Relaxed structures from a DFT study of In at the coincidence interface of Cu(111) with Ta-terminated rock-salt TaN(111)

They can include metastable forms and reference structures, such as a clean host or a free molecule. Learned potentials proposed many of the starting structures, and made any amorphous part.

A slab (Cu90InN27Ta36), relaxed in r2SCAN with the first 31 atoms held:
154
Lattice="8.849 2.1896 0 -6.3207 6.5687 0 0 0 35.55" pbc="T T F"
N 3.069 7.155 13.028
N 7.215 2.768 13.059
N 2.068 4.055 13.083
N 5.17 4.877 13.058
N -0.067 6.263 13.091
N 1.239 1.227 13.166
N 4.241 1.917 13.184
N -0.879 3.367 13.219
N -2.952 5.534 13.167
Ta 1.726 5.855 14.301
Ta -3.363 7.284 14.332
Ta 0.859 2.966 14.448
Ta 3.802 3.659 14.387
Ta -1.238 5.134 14.439
Ta 4.595 6.515 14.43
Ta -0.328 8.025 14.405
Ta 2.549 8.716 14.428
Ta 6.714 4.328 14.551
Cu 2.815 2.217 16.544
Cu 1.881 4.418 16.527
Cu 0.386 6.465 16.525
Cu 2.893 6.743 16.546
Cu 5.226 2.514 16.648
Cu 4.375 4.782 16.629
Cu -4.516 6.466 16.57
Cu -1.986 6.762 16.557
Cu 0.352 1.827 16.685
Cu 7.64 2.165 16.657
Cu -0.539 4.129 16.67
Cu -2.955 4.54 16.66
Cu -2.065 2.259 17.023
Ta -1.973 2.307 6.516
Ta 0.162 0.094 6.565
Ta 3.096 0.855 6.596
Ta 5.982 1.533 6.604
Ta 0.989 3.022 6.598
Ta 3.886 3.72 6.606
Ta -4.099 4.518 6.565
Ta -1.143 5.234 6.599
Ta 1.824 5.957 6.771
N -0.331 1.806 7.838
N 5.633 3.295 7.778
N -2.41 3.966 7.845
N 0.338 4.53 7.947
N 3.698 5.44 7.871
N -4.489 6.205 7.859
N 1.379 7.847 7.859
N 2.627 2.466 7.967
N -1.63 6.893 7.968
Ta 2.207 4.315 8.974
Ta 0.202 6.406 8.977
Ta 3.048 7.136 9.138
Ta 1.234 1.207 9.245
Ta 4.443 2.147 9.248
Ta 7.237 2.854 9.248
Ta 5.263 4.907 9.249
Ta -0.885 3.35 9.287
Ta -2.942 5.56 9.256
N 3.082 0.85 10.247
N 1.027 3.057 10.321
N -1.098 5.265 10.32
N 3.733 3.794 10.463
N 1.742 5.875 10.495
N -0.267 7.944 10.476
N 4.604 6.541 10.61
N 2.518 8.708 10.62
N 6.735 4.345 10.8
Ta 5.391 3.071 11.746
Ta -4.461 6.225 11.729
Ta -0.267 1.833 11.767
Ta 2.562 2.367 11.755
Ta -2.373 4.015 11.764
Ta 0.362 4.545 11.762
Ta -1.741 6.815 11.755
Ta 3.385 5.316 11.922
Ta 1.241 7.537 11.934
Cu 1.742 1.478 18.728
Cu 4.217 1.512 18.72
Cu 3.033 3.713 18.653
Cu -0.811 5.841 18.664
Cu -3.314 5.919 18.727
Cu 1.72 5.882 18.651
Cu 4.269 5.982 18.724
Cu 0.362 8.04 18.742
Cu 2.941 8.107 18.665
Cu 0.537 3.63 18.753
Cu -0.807 1.461 18.879
Cu -2.033 3.735 18.877
Cu 5.472 3.715 18.861
Cu 0.482 0.771 20.833
Cu 2.989 0.779 20.815
Cu 1.747 2.964 20.803
Cu 4.233 2.954 20.827
Cu -4.605 5.175 20.79
Cu -2.072 5.183 20.836
Cu 0.46 5.159 20.767
Cu 2.986 5.157 20.755
Cu 5.502 5.17 20.85
Cu -0.82 7.33 20.8
Cu 1.723 7.344 20.762
Cu 6.772 2.949 20.856
Cu -0.787 2.974 20.858
Cu -2.07 2.232 22.895
Cu 0.458 2.24 22.881
Cu 2.983 2.23 22.886
Cu 5.52 2.229 22.88
Cu 8.057 2.225 22.881
Cu -3.342 4.417 22.878
Cu -0.807 4.437 22.886
Cu 1.719 4.427 22.859
Cu 4.238 4.414 22.879
Cu -4.595 6.606 22.883
Cu -2.07 6.618 22.889
Cu 0.463 6.614 22.86
Cu 2.985 6.605 22.854
Cu -0.814 1.504 24.949
Cu 1.685 1.522 24.918
Cu 4.283 1.527 24.921
Cu -2.07 3.688 24.949
Cu 0.446 3.709 24.947
Cu 5.516 3.7 24.948
Cu -3.333 5.842 24.919
Cu 1.722 5.885 24.944
Cu 4.242 5.867 24.945
Cu 0.475 8.077 24.947
Cu 2.974 3.695 24.953
Cu -0.802 5.893 24.955
Cu 2.99 8.063 24.954
Cu 0.381 0.76 27.033
Cu -0.808 2.95 27.017
Cu 1.68 3.023 27.034
Cu 4.273 3.032 27.033
Cu 6.763 2.966 27.018
Cu -4.636 5.088 27.036
Cu -2.026 5.094 27.034
Cu 0.46 5.16 27.027
Cu 2.972 5.152 27.026
Cu 5.518 5.16 27.018
Cu -0.737 7.344 27.035
Cu 1.723 7.332 27.027
In 2.982 0.772 27.096
Cu -2.075 2.231 29.061
Cu 0.458 2.217 29.084
Cu 5.497 2.234 29.084
Cu 8.014 2.222 29.086
Cu -3.329 4.432 29.085
Cu -0.79 4.403 29.086
Cu 1.72 4.43 29.095
Cu 4.251 4.446 29.086
Cu 0.462 6.602 29.096
Cu 2.973 6.606 29.096
Cu 2.982 2.285 29.229
Cu -4.65 6.582 29.23
Cu -2.026 6.583 29.229

A slab (Cu90InN27Ta36), relaxed in r2SCAN with the first 31 atoms held:
154
Lattice="8.849 2.1896 0 -6.3207 6.5687 0 0 0 35.55" pbc="T T F"
N 3.069 7.155 13.028
N 7.215 2.768 13.059
N 2.068 4.055 13.083
N 5.17 4.877 13.058
N -0.067 6.263 13.091
N 1.239 1.227 13.166
N 4.241 1.917 13.184
N -0.879 3.367 13.219
N -2.952 5.534 13.167
Ta 1.726 5.855 14.301
Ta -3.363 7.284 14.332
Ta 0.859 2.966 14.448
Ta 3.802 3.659 14.387
Ta -1.238 5.134 14.439
Ta 4.595 6.515 14.43
Ta -0.328 8.025 14.405
Ta 2.549 8.716 14.428
Ta 6.714 4.328 14.551
Cu 2.815 2.217 16.544
Cu 1.881 4.418 16.527
Cu 0.386 6.465 16.525
Cu 2.893 6.743 16.546
Cu 5.226 2.514 16.648
Cu 4.375 4.782 16.629
Cu -4.516 6.466 16.57
Cu -1.986 6.762 16.557
Cu 0.352 1.827 16.685
Cu 7.64 2.165 16.657
Cu -0.539 4.129 16.67
Cu -2.955 4.54 16.66
Cu -2.065 2.259 17.023
Ta -1.972 2.307 6.516
Ta 0.163 0.094 6.564
Ta 3.096 0.855 6.596
Ta 5.984 1.533 6.604
Ta 0.989 3.022 6.598
Ta 3.886 3.721 6.606
Ta -4.098 4.518 6.564
Ta -1.142 5.233 6.598
Ta 1.825 5.958 6.771
N -0.331 1.806 7.837
N 5.633 3.295 7.778
N -2.409 3.966 7.845
N 0.339 4.53 7.947
N 3.698 5.441 7.87
N -4.489 6.205 7.859
N 1.38 7.846 7.859
N 2.627 2.466 7.967
N -1.63 6.894 7.968
Ta 2.208 4.315 8.974
Ta 0.203 6.406 8.977
Ta 3.049 7.136 9.139
Ta 1.234 1.207 9.245
Ta 4.442 2.146 9.248
Ta 7.237 2.853 9.247
Ta 5.263 4.907 9.248
Ta -0.884 3.35 9.287
Ta -2.942 5.56 9.255
N 3.082 0.85 10.247
N 1.027 3.057 10.321
N -1.098 5.265 10.32
N 3.734 3.795 10.463
N 1.742 5.875 10.495
N -0.267 7.944 10.476
N 4.604 6.541 10.611
N 2.518 8.709 10.621
N 6.735 4.345 10.8
Ta 5.391 3.07 11.746
Ta -4.461 6.226 11.73
Ta -0.267 1.833 11.767
Ta 2.562 2.367 11.754
Ta -2.373 4.015 11.764
Ta 0.361 4.545 11.762
Ta -1.74 6.815 11.755
Ta 3.385 5.316 11.923
Ta 1.241 7.537 11.933
Cu 1.721 5.883 18.647
Cu 1.743 1.478 18.729
Cu 4.217 1.515 18.721
Cu 3.034 3.714 18.651
Cu -0.809 5.843 18.664
Cu -3.311 5.921 18.728
Cu 4.272 5.984 18.722
Cu 0.362 8.043 18.742
Cu 2.943 8.109 18.662
Cu 0.539 3.63 18.751
Cu -0.806 1.461 18.879
Cu -2.029 3.736 18.88
Cu 5.473 3.718 18.863
Cu 2.988 5.161 20.748
Cu 0.483 0.77 20.834
Cu 2.991 0.782 20.82
Cu 1.748 2.964 20.802
Cu 4.233 2.96 20.829
Cu -4.601 5.178 20.789
Cu -2.068 5.187 20.838
Cu 0.463 5.16 20.76
Cu -0.82 7.335 20.799
Cu 1.724 7.347 20.754
Cu -0.782 2.971 20.86
Cu 6.77 2.953 20.859
Cu 5.506 5.176 20.852
Cu 1.723 4.43 22.846
Cu 0.463 6.617 22.847
Cu 2.987 6.613 22.842
Cu -2.067 2.237 22.9
Cu 0.468 2.235 22.889
Cu 2.985 2.235 22.89
Cu 5.51 2.233 22.888
Cu 8.052 2.228 22.877
Cu -3.335 4.435 22.886
Cu -0.799 4.436 22.88
Cu 4.242 4.428 22.875
Cu -4.591 6.612 22.887
Cu -2.068 6.624 22.894
Cu -0.804 1.507 24.948
Cu -2.069 3.704 24.945
Cu 0.461 3.703 24.936
Cu 2.982 3.703 24.937
Cu 5.51 3.702 24.945
Cu -0.801 5.894 24.938
Cu 1.722 5.89 24.919
Cu 4.249 5.892 24.935
Cu 0.46 8.078 24.933
Cu 2.99 8.072 24.937
Cu 1.724 1.509 24.951
Cu 4.25 1.513 24.955
Cu -3.331 5.892 24.954
Cu 0.462 0.772 26.997
Cu 2.993 0.772 27.019
Cu -0.807 2.971 26.992
Cu 1.718 2.966 26.998
Cu 4.243 2.961 27.003
Cu 6.773 2.963 26.993
Cu -4.591 5.157 27.002
Cu -2.067 5.167 27.011
Cu 0.453 5.163 26.992
Cu 2.983 5.158 26.989
Cu 5.513 5.159 26.997
Cu -0.812 7.343 27.008
Cu 1.72 7.346 26.991
Cu -2.067 2.236 29.033
Cu 0.452 2.228 29.034
Cu 8.036 2.238 29.032
Cu 5.528 2.274 29.049
Cu -0.781 4.39 29.05
Cu 1.723 4.428 29.032
Cu 4.242 4.426 29.035
Cu 0.498 6.616 29.047
Cu 2.986 6.608 29.032
Cu 2.959 2.268 29.056
Cu -3.352 4.387 29.052
Cu -4.644 6.607 29.056
In -2.071 6.614 29.712

A slab (Cu91N27Ta36), relaxed in r2SCAN with the first 31 atoms held:
154
Lattice="8.849 2.1896 0 -6.3207 6.5687 0 0 0 35.55" pbc="T T F"
N 3.069 7.155 13.028
N 7.215 2.768 13.059
N 2.068 4.055 13.083
N 5.17 4.877 13.058
N -0.067 6.263 13.091
N 1.239 1.227 13.166
N 4.241 1.917 13.184
N -0.879 3.367 13.219
N -2.952 5.534 13.167
Ta 1.726 5.855 14.301
Ta -3.363 7.284 14.332
Ta 0.859 2.966 14.448
Ta 3.802 3.659 14.387
Ta -1.238 5.134 14.439
Ta 4.595 6.515 14.43
Ta -0.328 8.025 14.405
Ta 2.549 8.716 14.428
Ta 6.714 4.328 14.551
Cu 2.815 2.217 16.544
Cu 1.881 4.418 16.527
Cu 0.386 6.465 16.525
Cu 2.893 6.743 16.546
Cu 5.226 2.514 16.648
Cu 4.375 4.782 16.629
Cu -4.516 6.466 16.57
Cu -1.986 6.762 16.557
Cu 0.352 1.827 16.685
Cu 7.64 2.165 16.657
Cu -0.539 4.129 16.67
Cu -2.955 4.54 16.66
Cu -2.065 2.259 17.023
Ta -1.974 2.306 6.517
Ta 0.161 0.092 6.566
Ta 3.094 0.853 6.597
Ta 5.982 1.531 6.604
Ta 0.987 3.021 6.597
Ta 3.884 3.719 6.606
Ta -4.101 4.516 6.567
Ta -1.144 5.231 6.598
Ta 1.823 5.956 6.771
N -0.333 1.805 7.837
N 5.631 3.292 7.777
N -2.411 3.965 7.846
N 0.337 4.529 7.947
N 3.697 5.437 7.871
N -4.49 6.204 7.861
N 1.377 7.846 7.86
N 2.626 2.465 7.967
N -1.631 6.893 7.968
Ta 2.206 4.314 8.974
Ta 0.202 6.404 8.978
Ta 3.046 7.133 9.137
Ta 1.233 1.208 9.245
Ta 4.441 2.146 9.249
Ta 7.234 2.853 9.248
Ta 5.262 4.904 9.249
Ta -0.885 3.349 9.287
Ta -2.942 5.559 9.256
N 3.081 0.849 10.246
N 1.026 3.057 10.322
N -1.098 5.264 10.321
N 3.733 3.794 10.463
N 1.742 5.875 10.495
N -0.267 7.944 10.476
N 4.603 6.541 10.609
N 2.518 8.707 10.619
N 6.735 4.345 10.801
Ta 5.391 3.07 11.746
Ta -4.461 6.225 11.73
Ta -0.267 1.832 11.766
Ta 2.562 2.366 11.754
Ta -2.374 4.015 11.763
Ta 0.362 4.545 11.762
Ta -1.741 6.815 11.755
Ta 3.385 5.316 11.922
Ta 1.241 7.537 11.933
Cu 1.718 5.874 18.647
Cu 1.741 1.469 18.729
Cu 4.214 1.506 18.72
Cu 3.031 3.706 18.652
Cu -0.813 5.834 18.662
Cu -3.314 5.912 18.729
Cu 4.268 5.975 18.725
Cu 0.358 8.033 18.739
Cu 2.941 8.099 18.665
Cu 0.535 3.62 18.752
Cu -0.81 1.451 18.879
Cu -2.033 3.728 18.881
Cu 5.47 3.709 18.862
Cu 2.982 5.146 20.748
Cu 0.478 0.756 20.834
Cu 2.985 0.767 20.819
Cu 1.742 2.949 20.802
Cu 4.227 2.945 20.828
Cu 0.455 5.146 20.76
Cu -4.606 5.164 20.791
Cu -2.074 5.173 20.839
Cu -0.826 7.321 20.798
Cu 1.717 7.332 20.755
Cu 6.764 2.938 20.858
Cu -0.789 2.957 20.861
Cu 5.5 5.162 20.854
Cu 1.715 4.413 22.846
Cu 0.455 6.601 22.847
Cu 2.98 6.595 22.84
Cu -2.076 2.22 22.9
Cu 0.46 2.217 22.89
Cu 2.976 2.217 22.89
Cu 5.501 2.215 22.887
Cu 8.044 2.21 22.875
Cu -3.342 4.417 22.887
Cu -0.808 4.42 22.882
Cu 4.234 4.409 22.875
Cu -4.598 6.594 22.888
Cu -2.076 6.607 22.893
Cu -0.813 1.486 24.946
Cu -2.077 3.684 24.947
Cu 0.451 3.682 24.935
Cu 2.972 3.683 24.936
Cu 5.501 3.682 24.945
Cu -0.81 5.875 24.938
Cu 1.714 5.871 24.918
Cu 4.24 5.871 24.933
Cu 0.45 8.059 24.934
Cu 2.98 8.053 24.936
Cu 1.714 1.488 24.952
Cu 4.24 1.494 24.954
Cu -3.34 5.871 24.953
Cu 0.448 0.749 27
Cu 2.975 0.753 27.008
Cu -0.816 2.943 26.997
Cu 1.709 2.943 26.999
Cu 4.235 2.946 27.001
Cu 6.765 2.944 26.997
Cu -4.609 5.131 27
Cu -2.077 5.135 27.002
Cu 0.449 5.134 26.991
Cu 2.973 5.135 26.991
Cu 5.502 5.135 26.997
Cu -0.816 7.324 27
Cu 1.711 7.321 26.991
Cu -2.082 2.212 29.038
Cu 0.446 2.21 29.04
Cu 2.974 2.211 29.045
Cu 5.502 2.212 29.04
Cu 8.03 2.21 29.038
Cu -3.344 4.402 29.041
Cu -0.816 4.401 29.039
Cu 1.71 4.401 29.036
Cu 4.238 4.402 29.039
Cu -4.61 6.589 29.045
Cu -2.08 6.591 29.044
Cu 0.448 6.59 29.037
Cu 2.974 6.59 29.036
